Relaxed surfaces of Hf7SnO15 (P21)

Miller indices refer to the conventional cell with roughly a = 5.1 Å, b = 5.2 Å, c = 21.1 Å, beta = 96.6°. A slab's termination, or an adsorbate's site, needn't be the most stable one. Unless it was free, the lattice is the bulk crystal's, which may come from another functional.

A (111) slab (42 Hf, 90 O and 6 Sn atoms), relaxed in r2SCAN with the first 53 atoms held:
138
Lattice="7.268 0 0 -2.0421 21.7615 0 0 0 26.2928" pbc="T T F"
O 3.172 2.408 11.119
Hf 1.93 6.422 11.171
Hf 5.256 6.159 11.28
O 3.415 5.021 11.397
O 2.464 15.764 11.417
Hf 0.555 14.745 11.505
Hf 3.965 14.256 11.611
O 2.69 18.389 11.71
O 3.536 7.692 11.75
O 5.509 17.634 11.779
O 5.858 14.862 12.044
O 3.049 20.979 12.119
O -0.151 11.185 12.171
Hf 1.152 19.953 12.201
Hf 4.55 19.474 12.33
O 5.321 1.831 12.41
O 0.874 1.091 12.478
O 3.389 10.313 12.591
Hf 1.747 11.685 12.551
O -0.817 20.089 12.742
O 5.663 4.402 12.829
Hf 5.218 11.387 12.796
Hf 3.767 3.413 12.909
O 0.503 16.359 12.905
Hf -0.085 2.922 13.021
O 1.419 6.291 13.11
O 5.672 7.037 13.187
O 3.69 12.878 13.224
O 0.86 13.582 13.153
Hf 2.408 16.972 13.315
Hf -1.471 16.497 13.449
O 1.806 3.558 13.45
O 3.908 15.479 13.526
O 1.094 21.578 13.605
Sn 0.026 8.358 13.765
Sn 3.663 8.536 13.807
O 4.263 18.062 13.936
O 1.446 18.812 13.866
Hf 5.041 0.426 14.01
O 5.506 9.662 14.009
Hf -0.876 21.712 14.148
O 4.495 20.682 14.225
O 3.681 5.087 14.312
O 1.364 11.482 14.543
O 5.817 12.288 14.543
O 6.893 1.515 14.641
O 4.083 2.276 14.566
Hf 5.651 5.529 14.693
Hf 1.71 5.265 14.801
O -0.131 4.127 14.918
O -1.083 14.87 14.938
Hf 4.277 13.852 15.026
Hf 0.419 13.363 15.132
O 1.218 13.432 7.557
O 5.602 14.03 7.552
O -1.255 16.539 7.935
Hf 4.235 15.543 8.105
Hf 0.224 14.996 8.168
O 2.181 15.888 8.218
O 1.845 18.681 8.316
O -1.044 19.348 8.255
O 3.503 11.973 8.573
O 1.392 0.047 8.651
Hf 4.825 20.813 8.825
O -0.322 11.239 8.931
Hf 0.821 20.28 8.895
O 2.773 21.138 8.89
O 4.388 2.11 8.965
O 1.536 2.821 8.964
Hf 5.322 12.551 9.025
Hf 1.598 12.278 9.166
O 1.947 5.264 9.364
O 4.096 17.146 9.409
Hf 3.439 3.763 9.576
Hf 0.143 4.306 9.554
O 5.372 4.506 9.647
O 4.851 7.156 9.704
O 4.357 14.441 9.667
Hf -1.275 17.824 9.677
O -0.064 13.783 9.764
Hf 2.105 17.411 9.798
O 1.672 8.076 10.011
Sn 3.669 8.92 9.955
O 0.271 16.366 9.974
O 6.723 0.638 10.115
Sn 0.044 9.567 10.349
O 4.896 19.642 10.343
Hf 1.363 1.318 10.367
O 0.496 18.977 10.449
Hf 4.722 0.897 10.475
O 1.733 10.719 10.566
O 0.866 21.567 10.669
O -0.03 5.85 10.887
O 4.94 12.388 11.042
O 2.114 13.217 10.995
O 0.277 3.11 11.068
O -0.801 17.486 15.196
O -0.014 6.815 15.346
O 2.073 16.822 15.31
O 2.295 14.064 15.477
O -0.603 20.107 15.698
Hf 4.862 18.991 15.809
O 1.845 0.926 15.891
Hf 0.966 18.584 15.938
O 4.796 0.336 16.046
O 3.531 10.309 16.14
Hf 5.4 10.978 16.053
O 2.87 19.322 16.21
O -0.419 9.444 16.341
Hf 1.47 10.45 16.27
Hf 0.194 2.407 16.42
O 1.969 3.513 16.42
Hf 3.642 2.046 16.641
O 5.133 5.593 16.625
O 4.611 12.684 16.631
O 2.18 6.094 16.702
O 0.227 11.907 16.736
O 4.206 15.361 16.686
Hf -1.109 16.125 16.731
Hf 2.143 15.614 16.806
O 5.555 2.886 16.965
O 0.364 14.635 16.964
O 5.148 17.774 17.315
Sn 3.584 7.612 17.417
Sn -0.033 7.653 17.36
O 0.755 17.093 17.384
O 1.78 8.703 17.462
O 4.789 20.549 17.519
Hf 2.745 20.846 17.524
Hf -0.541 21.368 17.455
O 0.931 19.875 17.694
O 0.503 1.3 17.997
O 3.377 0.569 18.075
Hf 2.092 4.691 18.134
Hf 5.299 4.528 18.19
O 3.58 3.333 18.346
O 0.092 4.452 18.478
O 3.673 5.793 18.897

A (100) slab (42 Hf, 90 O and 6 Sn atoms), relaxed in r2SCAN:
138
Lattice="5.2006 0 0 0 21.2294 0 0 0 30.0355" pbc="T T F"
O 1.417 3.672 7.604
O 1.141 6.56 7.62
O 1.433 0.858 7.743
O 2.884 11.642 7.816
O 1.08 19.308 7.886
O 1.612 16.556 8.071
O 0.817 13.837 8.216
Sn 4.632 10.685 8.318
Hf 0.393 4.967 8.631
Hf 2.296 2.31 8.757
Hf 2.296 7.576 8.864
Hf 0.376 20.868 8.868
Hf 2.239 18.189 9.003
Hf 2.311 12.923 9.125
Hf 0.324 15.523 9.135
O 3.843 8.847 9.316
O 3.99 3.598 9.385
O 3.858 6.208 9.388
O 3.935 0.963 9.529
O 3.866 19.545 9.674
O 3.947 16.889 9.819
O 1.211 8.846 9.87
O 3.775 14.243 9.947
O 1.402 3.715 10.126
O 1.231 6.244 10.109
O 1.28 1.123 10.237
O 3.962 11.585 10.196
O 1.347 19.746 10.36
O 1.26 17.143 10.5
O 1.301 11.903 10.573
Hf 4.992 7.666 10.681
O 1.247 14.55 10.661
Hf 4.988 2.434 10.946
Hf 2.859 5.048 10.94
Hf 2.862 21.039 11.066
Hf 4.941 18.401 11.191
Hf 2.824 15.742 11.313
Sn 2.619 10.506 11.395
Hf 4.922 13.045 11.421
O 3.352 6.975 11.773
O 4.422 4.265 11.885
O 3.451 1.642 11.991
O 4.368 20.227 12.131
O 3.452 17.565 12.265
O 4.295 14.88 12.401
O 0.718 7.751 12.469
O 3.367 12.261 12.584
O 0.845 2.487 12.717
O 1.802 5.123 12.652
O 1.79 21.091 12.833
O 0.834 18.463 12.96
O 1.753 15.817 13.097
O 0.793 13.111 13.201
Hf 2.278 7.068 13.523
Hf 0.23 4.299 13.681
Sn 5.079 9.795 13.744
Hf 2.388 1.68 13.779
Hf 0.244 20.279 13.893
Hf 2.372 17.644 14.013
Hf 0.215 14.982 14.109
Hf 2.378 12.467 14.329
O 3.939 5.613 14.451
O 3.733 8.273 14.511
O 3.868 2.994 14.56
O 3.954 0.367 14.689
O 3.864 18.965 14.817
O 1.126 8.521 14.949
O 3.959 16.327 14.927
O 1.247 5.82 14.956
O 1.358 3.178 15.108
O 3.726 10.984 15.087
O 3.847 13.685 15.079
O 1.264 0.54 15.218
O 1.354 19.137 15.347
O 1.133 11.232 15.525
O 1.268 16.511 15.476
O 1.339 13.891 15.585
Hf 4.978 7.038 15.707
Hf 2.815 4.523 15.926
Hf 4.972 1.861 16.023
Hf 2.844 20.455 16.142
Sn 2.479 9.71 16.292
Hf 4.988 17.825 16.256
Hf 2.83 15.206 16.354
Hf 4.878 12.437 16.513
O 3.393 6.394 16.835
O 4.353 3.688 16.939
O 3.435 1.042 17.076
O 4.39 19.644 17.203
O 3.445 17.018 17.318
O 4.403 14.382 17.383
O 0.767 7.244 17.452
O 1.695 4.625 17.634
O 3.318 11.753 17.567
O 0.852 1.94 17.771
O 1.768 20.508 17.905
O 0.851 17.863 18.045
O 1.821 15.24 18.151
O 0.752 12.53 18.263
Hf 2.322 6.46 18.614
Sn 0.019 8.998 18.64
Hf 0.224 3.763 18.723
Hf 2.341 1.104 18.844
Hf 0.262 19.695 18.969
Hf 0.258 14.457 19.096
Hf 2.388 17.071 19.09
O 3.848 4.955 19.375
Hf 2.391 11.839 19.354
O 3.86 2.362 19.536
O 3.902 7.602 19.463
O 3.947 20.988 19.676
O 1.361 7.92 19.839
O 3.881 18.382 19.798
O 3.831 13.261 19.926
O 4.002 15.79 19.91
O 1.174 5.262 20.089
O 1.346 2.615 20.217
O 3.811 10.659 20.166
O 1.265 21.19 20.362
O 1.335 18.542 20.506
O 1.258 13.297 20.648
O 1.242 10.658 20.72
O 1.389 15.907 20.651
Hf 2.924 3.982 20.9
Hf 4.911 6.582 20.91
Hf 4.84 1.316 21.032
Hf 4.896 11.929 21.171
Hf 2.977 19.866 21.168
Hf 4.896 17.195 21.278
Hf 2.993 14.538 21.405
Sn 2.032 8.82 21.718
O 3.418 5.668 21.82
O 4.212 2.949 21.965
O 3.681 0.197 22.15
O 0.283 7.863 22.219
O 4.033 18.647 22.292
O 3.741 12.945 22.416
O 4.017 15.833 22.432

A (10-3) slab (42 Hf, 90 O and 6 Sn atoms), relaxed in r2SCAN:
138
Lattice="5.2006 0 0 0 24.6872 0 0 0 28.007" pbc="T T F"
O 4.873 18.663 7.423
O 0.739 5.194 7.686
O 1.272 11.89 7.912
O 4.013 14.924 7.885
O 1.497 2.256 7.955
Hf 2.25 4.083 8.119
O 4.545 0.321 8.163
O 1.293 15.304 8.212
Hf 5.01 16.82 8.163
Sn 1.967 7.638 8.257
Hf 0.269 13.517 8.348
O 3.368 5.933 8.354
O 3.977 21.399 8.72
O 1.27 21.659 8.925
Hf 5.02 23.254 8.928
Hf 0.123 19.888 8.966
O 2.622 9.43 9.222
Hf 0.223 1.662 9.326
O 3.987 3.41 9.382
O 3.483 16.883 9.413
Hf 4.982 5.377 9.496
O 3.871 12.783 9.471
O 0.881 17.868 9.459
Hf 2.298 11.331 9.595
Hf 2.81 14.887 9.644
O 1.373 4.016 9.882
O 1.086 24.508 9.902
O 1.326 13.397 10.038
O 1.195 6.731 10.264
O 3.624 23.38 10.282
O 3.878 19.441 10.43
Hf 2.78 21.417 10.44
Sn 4.857 9.141 10.603
Hf 2.389 17.947 10.802
O 1.356 19.876 10.813
O 4.345 14.777 11.031
O 3.911 1.398 11.135
O 3.678 5.516 11.066
O 1.775 15.924 11.113
O 3.718 10.876 11.237
O 1.058 11.139 11.221
Hf 2.852 3.404 11.268
O 1.379 1.852 11.397
Hf 2.425 24.603 11.446
Hf 4.82 12.761 11.531
O 1.657 22.604 11.718
Hf 2.296 6.661 12.049
O 4.279 21.397 11.959
O 3.634 8.287 12.227
O 1.023 8.587 12.321
O 3.954 17.463 12.258
O 1.656 4.664 12.43
Hf 0.212 15.894 12.42
Hf 5.002 19.472 12.358
O 1.264 17.927 12.582
O 4.29 3.404 12.679
Sn 2.345 10.317 12.815
O 3.322 12.894 12.836
O 0.746 13.845 12.842
Hf 5.02 1.429 12.97
O 3.962 24.122 12.981
Hf 0.237 22.584 13.165
O 1.29 24.596 13.241
O 0.939 20.614 13.595
O 3.934 6.119 13.782
O 3.554 19.432 13.79
Hf 0.225 4.59 13.89
Hf 4.974 7.986 13.888
O 1.264 6.554 13.992
O 3.865 15.495 14.015
Hf 2.374 14.063 14.119
Hf 2.825 17.459 14.117
O 0.954 2.617 14.217
O 1.334 15.93 14.225
O 3.54 1.435 14.412
O 3.89 22.14 14.766
Hf 2.838 24.152 14.842
Hf 2.42 20.62 15.037
O 1.361 22.615 15.026
O 3.346 8.205 15.165
O 0.722 9.156 15.171
Sn 4.945 11.732 15.192
O 1.689 18.645 15.328
O 3.864 4.122 15.425
Hf 2.401 2.577 15.649
Hf 2.813 6.155 15.587
O 4.256 17.385 15.577
O 1.354 4.586 15.749
O 3.623 13.462 15.685
O 1.034 13.762 15.78
O 1.679 0.652 16.048
Hf 4.896 15.389 15.958
O 4.257 24.132 16.289
Hf 2.22 9.288 16.476
O 3.98 20.197 16.61
Hf 5.025 22.133 16.561
Hf 0.251 18.645 16.739
O 3.658 10.91 16.786
O 1.118 11.173 16.77
O 4.375 6.125 16.894
O 1.078 16.533 16.941
O 1.311 20.651 16.872
O 1.744 7.272 16.976
O 3.956 2.173 17.194
Hf 4.989 4.102 17.205
Sn 2.257 12.908 17.404
Hf 0.179 0.633 17.567
O 1.278 2.608 17.577
O 3.796 15.318 17.743
O 1.024 23.356 17.725
O 3.927 8.653 17.969
O 3.973 18.033 18.125
O 3.686 22.228 18.105
Hf 0.209 7.162 18.363
Hf 4.899 10.718 18.412
O 3.481 4.181 18.548
O 1.271 9.266 18.536
Hf 2.382 16.672 18.511
O 0.882 5.166 18.594
O 1.386 18.639 18.625
Hf 2.824 20.387 18.681
O 0.022 12.619 18.785
Hf 2.723 2.161 19.041
O 3.871 0.39 19.082
Hf 2.42 23.483 19.079
O 1.376 0.65 19.287
Hf 2.869 8.532 19.659
O 0.768 16.116 19.653
Hf 2.41 5.229 19.844
O 3.894 6.745 19.795
Sn 4.568 14.411 19.75
O 1.945 21.728 19.844
Hf 4.85 17.966 19.888
O 1.413 7.125 20.122
O 3.872 10.159 20.095
O 4.097 19.793 20.052
O 3.339 16.855 20.321
O 2.273 3.386 20.584

A (10-3) slab (70 Hf, 150 O and 10 Sn atoms), relaxed in r2SCAN:
230
Lattice="5.2006 0 0 0 24.6872 0 0 0 36.6829" pbc="T T F"
O 4.902 18.671 7.378
O 0.753 5.183 7.766
O 4.007 14.908 7.841
O 1.278 11.877 7.884
O 1.531 2.251 8.045
Hf 4.996 16.82 8.12
O 4.563 0.364 8.179
Hf 2.271 4.081 8.203
O 1.278 15.302 8.173
Sn 1.977 7.616 8.285
Hf 0.268 13.505 8.31
O 3.387 5.934 8.429
O 3.964 21.423 8.682
Hf 0.1 19.908 8.923
O 1.251 21.691 8.91
Hf 4.999 23.281 8.924
O 2.62 9.415 9.202
O 3.423 16.896 9.316
Hf 0.224 1.675 9.392
O 3.882 12.754 9.432
O 4.006 3.415 9.456
O 0.804 17.852 9.467
Hf 5.001 5.379 9.578
Hf 2.309 11.312 9.568
Hf 2.803 14.883 9.594
O 1.392 4.021 9.966
O 1.336 13.383 9.998
O 1.026 24.498 9.982
O 3.565 23.406 10.242
O 1.213 6.719 10.358
O 3.841 19.46 10.365
Hf 2.758 21.433 10.408
Sn 4.895 9.1 10.67
Hf 2.37 17.951 10.739
O 1.332 19.883 10.762
O 4.372 14.786 10.933
O 3.69 5.497 11.147
O 1.799 15.917 11.079
O 3.909 1.409 11.196
O 3.734 10.844 11.216
O 1.072 11.121 11.202
Hf 2.867 3.402 11.354
O 1.381 1.851 11.454
Hf 4.83 12.745 11.471
Hf 2.422 24.606 11.475
O 1.693 22.582 11.768
O 4.308 21.418 11.882
Hf 2.316 6.647 12.13
O 3.944 17.472 12.162
O 3.668 8.256 12.32
Hf 0.199 15.907 12.337
Hf 4.969 19.468 12.286
O 1.047 8.596 12.392
O 1.676 4.646 12.536
O 1.236 17.925 12.521
O 3.292 12.897 12.715
O 4.304 3.395 12.775
Sn 2.378 10.344 12.82
O 0.722 13.856 12.786
Hf 5.025 1.423 13.036
O 3.97 24.116 12.981
Hf 0.221 22.57 13.161
O 1.295 24.582 13.278
O 3.429 19.455 13.624
O 0.845 20.57 13.602
O 3.975 6.092 13.888
O 3.83 15.496 13.882
Hf 0.247 4.563 14.005
Hf 5.012 7.98 13.98
Hf 2.363 14.055 14.023
Hf 2.799 17.46 14.027
O 1.298 6.553 14.072
O 1.31 15.934 14.17
O 0.969 2.576 14.314
O 3.542 1.407 14.469
O 3.861 22.127 14.739
Hf 2.848 24.11 14.833
Hf 2.383 20.611 14.954
O 1.346 22.587 15.02
Sn 5.026 11.632 15.118
O 0.788 9.196 15.241
O 3.428 8.174 15.294
O 4.343 17.448 15.353
O 1.757 18.577 15.368
O 3.696 13.361 15.516
O 3.888 4.076 15.576
Hf 2.417 2.558 15.748
Hf 2.826 6.11 15.671
O 1.098 13.785 15.717
O 1.361 4.564 15.845
Hf 4.88 15.386 15.779
O 1.74 0.563 16.122
O 4.338 24.111 16.228
O 3.948 20.128 16.473
Hf 2.288 9.285 16.564
Hf 4.992 22.118 16.582
O 3.724 10.87 16.657
Hf 0.202 18.584 16.67
O 1.113 11.302 16.832
O 1.264 20.603 16.779
O 4.337 6.089 17.03
O 1.722 7.239 16.972
O 3.336 15.492 17.047
O 0.785 16.514 17.068
Sn 2.43 13.048 17.243
O 3.967 2.081 17.322
Hf 4.998 4.07 17.404
Hf 0.25 0.562 17.518
O 1.288 2.555 17.597
O 0.901 23.246 17.891
O 3.492 22.112 17.971
O 3.933 8.726 18.205
O 3.851 18.146 18.212
Hf 4.988 10.62 18.347
Hf 2.387 16.705 18.336
Hf 2.818 20.125 18.327
Hf 0.218 7.2 18.356
O 1.251 9.18 18.471
O 1.333 18.6 18.478
O 0.891 5.214 18.712
O 3.501 4.079 18.792
O 3.888 0.084 19.086
Hf 2.85 2.076 19.164
Hf 2.398 23.255 19.279
O 1.367 0.557 19.36
Sn 5.03 14.278 19.44
O 3.385 10.811 19.614
O 0.736 11.833 19.636
O 4.322 20.086 19.711
O 1.737 21.236 19.652
O 3.865 6.723 19.904
O 3.713 16.023 19.851
Hf 2.803 8.742 20.013
O 1.124 16.456 20.025
Hf 2.392 5.208 20.101
Hf 4.888 18.04 20.119
O 1.348 7.197 20.21
O 1.738 3.214 20.455
O 4.34 2.075 20.561
O 3.961 22.762 20.838
Hf 5.018 0.08 20.934
Hf 2.28 11.94 20.904
O 3.699 13.54 20.966
Hf 0.226 21.216 21.012
O 1.288 23.25 21.107
O 1.095 13.965 21.166
O 4.357 8.748 21.315
O 1.743 9.877 21.33
O 3.388 18.129 21.442
O 0.828 19.151 21.389
Sn 2.425 15.693 21.565
O 3.946 4.739 21.663
Hf 4.983 6.715 21.729
Hf 0.248 3.216 21.85
O 1.26 5.199 21.944
O 0.941 1.231 22.214
O 3.569 0.062 22.369
O 3.91 11.391 22.513
O 3.899 20.773 22.61
Hf 0.199 9.865 22.655
Hf 4.963 13.27 22.66
Hf 2.412 19.345 22.703
Hf 2.848 22.762 22.678
O 1.23 11.83 22.801
O 1.375 21.233 22.795
O 3.446 6.755 23.081
O 0.829 7.871 23.059
O 3.896 2.744 23.405
Hf 2.821 4.756 23.522
Hf 2.425 1.215 23.647
O 1.369 3.209 23.702
O 3.323 13.469 23.896
Sn 4.978 16.982 23.862
O 1.704 23.93 23.908
O 0.691 14.428 23.968
O 4.276 22.679 24.147
O 3.836 9.401 24.162
Hf 2.799 11.419 24.346
O 3.647 18.729 24.29
Hf 2.368 7.858 24.397
O 1.067 19.069 24.363
O 1.344 9.854 24.52
Hf 4.917 20.678 24.553
O 1.707 5.907 24.801
O 4.293 4.743 24.915
O 3.982 0.787 25.229
Hf 5.022 2.719 25.208
Hf 2.23 14.58 25.212
Hf 0.266 23.923 25.328
O 1.308 1.229 25.487
O 3.672 16.204 25.481
O 1.134 16.481 25.467
O 1.09 21.829 25.535
O 4.399 11.408 25.604
O 1.772 12.54 25.75
O 3.932 7.443 25.921
Hf 4.971 9.374 25.944
Sn 2.295 18.226 26.013
Hf 0.158 5.893 26.274
O 1.241 7.865 26.318
O 3.813 20.606 26.325
O 0.965 3.919 26.441
O 3.626 2.828 26.701
O 3.936 13.942 26.685
O 3.992 23.304 26.717
Hf 0.203 12.443 27.089
Hf 4.909 16.013 27.115
Hf 2.401 21.947 27.105
O 3.404 9.473 27.215
O 1.406 23.91 27.227
Hf 2.824 0.963 27.291
O 1.282 14.572 27.25
O 0.823 10.429 27.367
O 0.019 17.91 27.481
Hf 2.398 4.045 27.759
O 3.851 5.635 27.773
Hf 2.7 7.417 27.759
O 1.363 5.902 28.001
O 0.786 21.391 28.254
Hf 2.869 13.82 28.373
Sn 4.578 19.709 28.398
O 1.963 2.274 28.504
O 3.878 12.023 28.51
Hf 4.871 23.245 28.48
O 4.131 0.387 28.638
Hf 2.396 10.505 28.563
O 1.407 12.418 28.842
O 3.878 15.449 28.798
O 3.353 22.142 28.917
O 2.302 8.654 29.305
